Relaxed surfaces of Mg6B2N (P-6m2)

Miller indices refer to the conventional cell with roughly a = 3.1 Å, c = 32.9 Å. A slab's termination, or an adsorbate's site, needn't be the most stable one. Unless it was free, the lattice is the bulk crystal's, which may come from another functional.

A (0001) slab (4 B, 12 Mg and 2 N atoms), relaxed in r2SCAN with the first 11 atoms held:
18
Lattice="3.1299 0 0 -1.5649 2.7106 0 0 0 44.4336" pbc="T T F"
Mg 0 0 12.959
B 1.565 0.904 14.714
B 0 1.807 14.722
Mg 0 0 16.652
N 0 1.807 17.822
Mg 1.565 0.904 18.758
Mg 0 1.807 21.57
Mg 1.565 0.904 24.21
Mg 0 1.807 26.822
Mg 1.565 0.904 29.422
Mg 0 1.807 32.022
Mg 1.565 0.904 7.22
N 0 1.807 8.075
Mg 0 0 9.332
B 1.565 0.904 11.193
B 0 1.807 11.194
Mg 1.565 0.904 34.605
Mg 0 1.807 37.233
